Relaxed surfaces of Co3Ge3Si4 (Im-3m)

Miller indices refer to the conventional cell with roughly a = 8.2 Å. A slab's termination, or an adsorbate's site, needn't be the most stable one. Unless it was free, the lattice is the bulk crystal's, which may come from another functional.

A (111) slab (30 Co, 30 Ge and 40 Si atoms), relaxed in r2SCAN:
100
Lattice="11.4155 0 0 5.7077 9.8861 0 0 0 25.6157" pbc="T T F"
Si 0 0 7.144
Co 1.956 1.13 7.877
Co 9.459 1.13 7.877
Co 5.708 7.627 7.877
Ge 4.257 0.651 7.993
Ge 7.158 0.651 7.993
Ge 2.692 3.361 7.993
Ge 8.723 3.361 7.993
Si 11.415 4.472 8.033
Ge 4.143 5.874 7.993
Ge 7.273 5.874 7.993
Si 9.581 7.65 8.033
Si 13.25 7.65 8.033
Si 11.415 2.084 8.515
Si 7.512 8.844 8.515
Si 15.318 8.844 8.515
Co 9.522 5.498 8.639
Co 13.309 5.498 8.639
Co 11.415 8.777 8.639
Si 5.708 3.295 9.409
Si 11.415 6.591 9.372
Si 1.885 1.089 10.102
Co 5.708 1.076 10.052
Si 9.53 1.089 10.102
Co 3.786 4.405 10.052
Co 7.63 4.405 10.052
Si 5.708 7.709 10.102
Ge 9.964 4.082 10.476
Ge 12.867 4.082 10.476
Ge 8.517 6.588 10.476
Ge 14.314 6.588 10.476
Ge 9.968 9.102 10.476
Ge 12.863 9.102 10.476
Si 3.838 2.216 10.847
Si 7.577 2.216 10.847
Si 5.708 5.454 10.847
Co 11.415 2.219 10.895
Co 7.63 8.776 10.895
Co 15.201 8.776 10.895
Si 0 0 11.609
Si 11.415 6.591 11.734
Si 5.708 1.133 12.396
Si 3.835 4.377 12.396
Si 7.58 4.377 12.396
Co 11.415 4.358 12.409
Co 9.482 7.707 12.409
Co 13.349 7.707 12.409
Ge 2.855 0 12.808
Ge 8.56 0 12.808
Ge 1.428 2.473 12.808
Ge 9.988 2.473 12.808
Ge 4.28 7.413 12.808
Ge 7.135 7.413 12.808
Co 3.774 2.179 13.207
Co 7.641 2.179 13.207
Co 5.708 5.528 13.207
Si 9.543 5.51 13.22
Si 13.288 5.51 13.22
Si 11.415 8.753 13.22
Si 5.708 3.295 13.882
Si 0 0 14.007
Co 1.922 1.11 14.72
Co 9.493 1.11 14.72
Co 5.708 7.667 14.72
Si 11.415 4.432 14.769
Si 9.546 7.67 14.769
Si 13.285 7.67 14.769
Ge 4.261 0.784 15.14
Ge 7.155 0.784 15.14
Ge 2.81 3.298 15.14
Ge 8.606 3.298 15.14
Ge 4.257 5.804 15.14
Ge 7.159 5.804 15.14
Si 11.415 2.177 15.514
Si 7.593 8.798 15.514
Si 15.238 8.798 15.514
Co 9.493 5.481 15.564
Co 13.338 5.481 15.564
Co 11.415 8.81 15.564
Si 5.708 3.295 16.244
Si 11.415 6.591 16.206
Co 5.708 1.109 16.976
Co 3.815 4.388 16.976
Co 7.601 4.388 16.976
Si 1.805 1.042 17.101
Si 9.611 1.042 17.101
Si 5.708 7.802 17.101
Si 3.873 2.236 17.583
Si 7.543 2.236 17.583
Ge 9.851 4.012 17.623
Ge 12.98 4.012 17.623
Si 5.708 5.414 17.583
Ge 8.4 6.525 17.623
Ge 14.431 6.525 17.623
Ge 9.965 9.235 17.623
Ge 12.866 9.235 17.623
Co 11.415 2.259 17.739
Co 7.664 8.757 17.739
Co 15.167 8.757 17.739
Si 0 0 18.472

A (111) slab (30 Co, 30 Ge and 40 Si atoms), relaxed in r2SCAN with the first 34 atoms held:
100
Lattice="11.4155 0 0 5.7077 9.8861 0 0 0 24.9417" pbc="T T F"
Si 5.708 3.295 10.941
Si 11.415 6.591 10.886
Si 1.88 1.085 11.681
Co 5.708 1.07 11.67
Si 9.535 1.085 11.681
Co 3.781 4.408 11.67
Co 7.635 4.408 11.67
Si 5.708 7.715 11.681
Ge 9.989 4.119 12.079
Ge 12.842 4.119 12.079
Ge 8.562 6.591 12.079
Ge 14.269 6.591 12.079
Ge 9.989 9.062 12.079
Ge 12.842 9.062 12.079
Si 3.828 2.21 12.476
Si 7.588 2.21 12.476
Co 11.415 2.225 12.487
Si 5.708 5.466 12.476
Co 7.635 8.774 12.487
Co 15.196 8.774 12.487
Si 0 0 13.216
Si 11.415 6.591 13.271
Si 5.708 1.124 14.011
Si 3.828 4.381 14.011
Si 7.588 4.381 14.011
Co 11.415 4.366 14.001
Co 9.488 7.703 14.001
Co 13.343 7.703 14.001
Ge 2.854 0 14.409
Ge 8.562 0 14.409
Ge 1.427 2.472 14.409
Ge 9.989 2.472 14.409
Ge 4.281 7.415 14.409
Ge 7.135 7.415 14.409
Co 11.415 4.196 7.155
Co 9.342 7.788 7.155
Co 13.489 7.788 7.155
Ge 2.969 0.104 7.269
Ge 8.446 0.104 7.269
Ge 1.575 2.519 7.269
Ge 9.841 2.519 7.269
Ge 4.313 7.263 7.269
Ge 7.102 7.263 7.269
Si 5.708 1.125 7.37
Si 3.828 4.38 7.37
Si 7.587 4.38 7.37
Si 9.716 5.609 7.711
Si 13.115 5.609 7.711
Si 11.415 8.554 7.711
Co 3.813 2.202 7.928
Co 7.602 2.202 7.928
Co 5.708 5.483 7.928
Si 5.708 3.295 8.6
Si 0 0 8.724
Co 1.92 1.108 9.33
Co 9.496 1.108 9.33
Si 11.415 4.418 9.347
Co 5.708 7.669 9.33
Si 9.534 7.677 9.347
Si 13.297 7.677 9.347
Ge 4.252 0.773 9.749
Ge 7.163 0.773 9.749
Ge 2.796 3.296 9.749
Ge 8.619 3.296 9.749
Ge 4.251 5.817 9.749
Ge 7.164 5.817 9.749
Si 11.415 2.16 10.141
Co 9.497 5.483 10.144
Co 13.334 5.483 10.144
Si 7.579 8.806 10.141
Co 11.415 8.807 10.144
Si 15.252 8.806 10.141
Co 3.755 2.168 14.763
Co 7.661 2.168 14.763
Si 9.542 5.509 14.788
Si 13.289 5.509 14.788
Co 5.708 5.55 14.763
Si 11.415 8.754 14.788
Si 5.708 3.295 15.361
Si 0 0 15.571
Co 1.898 1.096 16.26
Co 9.518 1.096 16.26
Co 5.708 7.695 16.26
Si 11.415 4.49 16.37
Si 9.596 7.641 16.37
Si 13.235 7.641 16.37
Ge 4.194 0.888 16.943
Ge 7.221 0.888 16.943
Si 11.415 2.125 16.86
Ge 2.866 3.188 16.943
Ge 8.55 3.188 16.943
Ge 4.379 5.81 16.943
Ge 7.036 5.81 16.943
Si 7.548 8.823 16.86
Si 15.283 8.823 16.86
Co 9.451 5.456 17.006
Co 13.38 5.456 17.006
Co 11.415 8.86 17.006
Si 5.708 3.295 17.667
Si 11.415 6.591 17.674

A (211) slab (24 Co, 24 Ge and 32 Si atoms), relaxed in r2SCAN:
80
Lattice="6.9905 0 0 0 11.4155 0 0 0 27.2015" pbc="T T F"
Ge 1.369 3.561 6.795
Si 2.571 0.005 7.218
Ge 3.694 4.115 7.558
Ge 3.558 7.207 7.806
Co 3.089 1.9 8.226
Si 0.717 5.642 8.211
Co 5.341 5.682 8.198
Co 3.086 9.491 8.196
Si 5.269 9.565 8.323
Si 5.307 1.82 8.353
Ge 0.895 9.837 8.809
Si 6.264 3.862 9.221
Si 6.251 7.504 9.182
Co 1.589 7.575 9.173
Ge 1.076 1.374 9.276
Co 1.576 3.734 9.272
Si 3.852 11.397 9.275
Co 6.191 11.381 9.284
Ge 3.488 2.906 10.313
Si 2.274 5.669 10.279
Si 4.68 5.681 10.323
Ge 3.419 8.579 10.325
Ge 5.899 9.935 11.124
Ge 5.827 1.43 11.163
Si 0.769 7.558 11.339
Co 0.72 0.029 11.421
Si 0.764 3.82 11.407
Co 5.417 3.779 11.444
Co 5.423 7.61 11.412
Si 3.022 0.013 11.483
Si 1.56 1.867 12.533
Co 3.896 1.934 12.522
Co 1.577 5.71 12.537
Si 6.232 5.703 12.468
Co 3.91 9.471 12.473
Si 1.546 9.561 12.469
Ge 3.485 4.264 12.802
Ge 3.507 7.121 12.763
Si 0.037 0.011 13.619
Ge 5.825 2.865 13.614
Ge 5.826 8.55 13.587
Si 4.624 11.405 13.583
Ge 1.153 4.295 14.439
Ge 1.175 7.152 14.399
Co 0.75 1.944 14.728
Si 3.114 1.854 14.732
Co 3.083 5.706 14.664
Si 5.419 5.713 14.734
Co 0.764 9.481 14.68
Si 3.1 9.549 14.669
Si 1.638 11.403 15.719
Co 6.228 3.806 15.79
Si 3.897 7.596 15.795
Co 6.234 7.636 15.757
Co 3.941 11.387 15.781
Si 3.891 3.857 15.863
Ge 5.824 9.986 16.039
Ge 5.752 1.48 16.077
Ge 1.242 2.836 16.877
Si 2.386 5.747 16.923
Si 6.97 5.734 16.879
Ge 1.172 8.509 16.888
Si 0.808 0.019 17.926
Co 5.46 0.035 17.918
Co 3.084 7.681 17.929
Ge 3.584 10.042 17.925
Co 3.071 3.841 18.029
Si 5.4 3.911 18.02
Si 5.387 7.554 17.98
Ge 3.766 1.578 18.393
Si 6.344 9.596 18.849
Si 6.381 1.85 18.879
Co 1.574 1.924 19.006
Co 6.31 5.733 19.003
Si 3.943 5.774 18.99
Co 1.571 9.516 18.976
Ge 1.102 4.208 19.396
Ge 0.966 7.3 19.643
Si 2.089 11.41 19.984
Ge 3.291 7.854 20.407

A (110) slab (12 Co, 12 Ge and 16 Si atoms), relaxed in r2SCAN:
40
Lattice="6.9905 0 0 -2.3302 6.5907 0 0 0 25.4355" pbc="T T F"
Ge 3.495 0 7.322
Ge 6.217 1.019 7.987
Co 3.791 2.104 8.043
Co 0.869 4.487 8.043
Ge -1.556 5.572 7.987
Si 1.526 2.297 8.122
Si 3.134 4.294 8.122
Co 0.737 1.07 9.926
Si 3.052 1.146 9.922
Si 0.042 3.321 9.864
Si 4.619 3.269 9.864
Si 1.608 5.444 9.922
Co 3.923 5.521 9.926
Ge 5.76 0.844 11.198
Ge -1.1 5.746 11.198
Si 1.567 2.233 11.759
Co 3.905 2.19 11.811
Co 0.755 4.4 11.811
Si 3.093 4.358 11.759
Ge 3.495 0 12.746
Ge -1.165 3.295 12.689
Co 5.415 1.105 13.625
Co -0.755 5.486 13.625
Si 0.763 1.063 13.676
Si 3.897 5.528 13.676
Ge 3.56 2.451 14.238
Ge 1.1 4.14 14.238
Si -0.722 2.149 15.514
Co 1.593 2.226 15.51
Co 3.067 4.365 15.51
Si 5.382 4.442 15.514
Si 4.702 0.026 15.572
Si -0.042 6.565 15.572
Si 0.804 0.998 17.314
Si 3.856 5.592 17.314
Co 5.529 1.191 17.393
Ge 3.104 2.277 17.449
Ge 1.556 4.314 17.449
Co -0.869 5.399 17.393
Ge -1.165 3.295 18.114

A (321) slab (30 Co, 30 Ge and 40 Si atoms), relaxed in r2SCAN with the first 40 atoms held:
100
Lattice="6.9905 0 0 -2.3302 17.4374 0 0 0 25.8853" pbc="T T F"
Si 5.428 0.396 11.128
Co -0.757 12.067 11.136
Co 3.087 0.437 11.163
Si 3.893 12.016 11.153
Ge 3.495 2.802 11.325
Ge 1.165 7.162 11.325
Co 5.417 4.157 11.836
Si 1.563 15.782 11.838
Si 0.768 4.147 11.89
Ge 3.495 5.605 11.864
Si -0.028 9.964 11.864
Si 2.358 9.964 11.864
Ge -1.165 14.324 11.864
Co 3.904 15.771 11.892
Ge 1.165 12.767 12.403
Ge -1.165 17.126 12.403
Co 1.573 2.055 12.565
Si 6.223 2.096 12.6
Co 3.087 7.862 12.592
Si 5.428 7.913 12.575
Si -0.768 5.788 13.311
Co 1.573 5.839 13.293
Co 3.087 11.646 13.321
Si 5.428 11.605 13.285
Ge 3.495 0.934 13.482
Ge 3.495 14.012 13.482
Si 2.303 3.737 14.021
Si 4.688 3.737 14.021
Ge 1.165 8.096 14.021
Co -0.757 9.544 14.049
Si 3.893 9.554 13.996
Co -1.573 15.367 13.994
Si 0.768 15.357 14.047
Ge 3.495 16.815 14.021
Ge 3.495 6.539 14.561
Ge 1.165 10.898 14.561
Co 5.417 1.634 14.75
Si 0.768 1.685 14.732
Co 1.573 13.264 14.722
Si -0.768 13.305 14.757
Ge -1.148 15.226 7.294
Ge 1.269 0.741 7.465
Si 0.24 4.92 7.729
Co 0.707 16.482 7.684
Si 3.049 16.55 7.713
Ge 3.549 12.089 8.09
Co 3.896 14.445 8.304
Co 0.78 2.854 8.354
Si 2.977 2.909 8.503
Si 1.623 14.584 8.457
Ge -1.012 13.004 8.872
Si 3.928 0.731 8.973
Co 6.257 0.792 8.99
Ge 1.226 8.889 9.023
Co 0.77 6.612 9.065
Si 2.97 6.528 9.176
Ge 5.672 3.123 9.3
Ge 1.133 11.866 9.527
Si 1.54 4.546 9.729
Co 3.019 10.422 9.685
Si 4.594 16.157 9.719
Co 3.869 4.548 9.761
Si 0.013 16.176 9.792
Ge 5.679 6.036 9.885
Si 5.348 10.364 9.855
Ge 1.133 1.541 10.256
Co -0.749 8.337 10.413
Si 3.909 8.379 10.431
Co 0.749 14.086 10.501
Si 3.106 14.146 10.452
Si 0.717 5.322 15.425
Co 5.39 5.432 15.428
Co 1.589 17.027 15.366
Si -0.751 16.948 15.453
Ge 3.483 12.175 15.653
Ge -1.023 7.678 15.989
Co 1.625 3.339 16.096
Si 6.289 3.334 16.074
Co 0.799 9.142 16.122
Si 3.113 9.146 16.172
Si 4.683 14.929 16.181
Si 2.269 14.954 16.181
Ge 3.322 1.706 16.299
Ge -1.082 10.529 16.403
Si 1.676 7.151 16.715
Ge 5.882 0.398 16.8
Co 3.884 7.077 16.828
Co -1.611 12.819 16.8
Si 0.687 12.921 16.868
Ge 3.343 4.755 16.962
Si 1.673 10.776 17.421
Si 0.721 16.528 17.488
Co -1.538 16.568 17.491
Co 3.892 10.849 17.559
Ge 5.667 5.018 17.899
Si 4.456 8.775 18.148
Si -0.79 14.506 18.154
Co 1.498 14.495 18.202
Ge 3.326 13.008 18.527
Ge -1.382 12.146 19.189
